Relaxed crystal structures

ZnSnBiSb (R3m), relaxed in r2SCAN+rVV10:
{"group": "R3m", "cell": {"a": 4.526, "c": 21.973}, "sites": [["Zn", "3a", 0, 0, 0], ["Sn", "3a", 0, 0, 0.4872], ["Bi", "3a", 0, 0, 0.356], ["Sb", "3a", 0, 0, 0.877]]}

Sc2BiSb (R-3m), relaxed in r2SCAN+rVV10:
{"group": "R-3m", "cell": {"a": 4.185, "c": 20.526}, "sites": [["Sb", "3a", 0, 0, 0], ["Bi", "3b", 0, 0, 0.5], ["Sc", "6c", 0, 0, 0.2522]]}

Sc4SbAs3 (Pm-3m), relaxed in r2SCAN+rVV10:
{"group": "Pm-3m", "cell": {"a": 5.571}, "sites": [["Sb", "1a", 0, 0, 0], ["As", "3c", 0, 0.5, 0.5], ["Sc", "1b", 0.5, 0.5, 0.5], ["Sc", "3d", 0.5, 0, 0]]}

Y3ScSb4 (Pm-3m), relaxed in r2SCAN+rVV10:
{"group": "Pm-3m", "cell": {"a": 6.114}, "sites": [["Sc", "1a", 0, 0, 0], ["Y", "3c", 0, 0.5, 0.5], ["Sb", "1b", 0.5, 0.5, 0.5], ["Sb", "3d", 0.5, 0, 0]]}

CaYSbTe (P4/mmm), relaxed in r2SCAN:
{"group": "P4/mmm", "cell": {"a": 4.427, "c": 6.325}, "sites": [["Y", "1a", 0, 0, 0], ["Sb", "1c", 0.5, 0.5, 0], ["Te", "1b", 0, 0, 0.5], ["Ca", "1d", 0.5, 0.5, 0.5]]}

CaY2Sb2Te (Immm), relaxed in r2SCAN:
{"group": "Immm", "cell": {"a": 4.445, "b": 13.373, "c": 6.233}, "sites": [["Ca", "2a", 0, 0, 0], ["Y", "4g", 0, 0.3269, 0], ["Te", "2c", 0.5, 0.5, 0], ["Sb", "4h", 0, 0.3303, 0.5]]}

Sc2MgSb2Te (Immm), relaxed in r2SCAN:
{"group": "Immm", "cell": {"a": 4.207, "b": 12.59, "c": 5.902}, "sites": [["Mg", "2a", 0, 0, 0], ["Sc", "4g", 0, 0.3253, 0], ["Te", "2c", 0.5, 0.5, 0], ["Sb", "4h", 0, 0.3339, 0.5]]}

CaY2Sb2Te (I4/mmm), relaxed in r2SCAN+rVV10:
{"group": "I4/mmm", "cell": {"a": 4.396, "c": 18.788}, "sites": [["Ca", "2a", 0, 0, 0], ["Te", "2b", 0, 0, 0.5], ["Sb", "4e", 0, 0, 0.1673], ["Y", "4e", 0, 0, 0.3315]]}

ScMgSbTe (P4/mmm), relaxed in r2SCAN:
{"group": "P4/mmm", "cell": {"a": 4.169, "c": 5.982}, "sites": [["Sc", "1a", 0, 0, 0], ["Sb", "1c", 0.5, 0.5, 0], ["Te", "1b", 0, 0, 0.5], ["Mg", "1d", 0.5, 0.5, 0.5]]}

ScCdSbTe (P4/mmm), relaxed in r2SCAN+rVV10:
{"group": "P4/mmm", "cell": {"a": 4.215, "c": 5.993}, "sites": [["Sc", "1a", 0, 0, 0], ["Sb", "1c", 0.5, 0.5, 0], ["Te", "1b", 0, 0, 0.5], ["Cd", "1d", 0.5, 0.5, 0.5]]}

Sc4Mg3CdSb4Te4 (P4/mmm), relaxed in r2SCAN+rVV10:
{"group": "P4/mmm", "cell": {"a": 8.347, "c": 5.963}, "sites": [["Cd", "1a", 0, 0, 0], ["Mg", "1c", 0.5, 0.5, 0], ["Mg", "2f", 0, 0.5, 0], ["Te", "4j", 0.2541, 0.2541, 0], ["Sb", "1b", 0, 0, 0.5], ["Sb", "1d", 0.5, 0.5, 0.5], ["Sb", "2e", 0, 0.5, 0.5], ["Sc", "4k", 0.251, 0.251, 0.5]]}
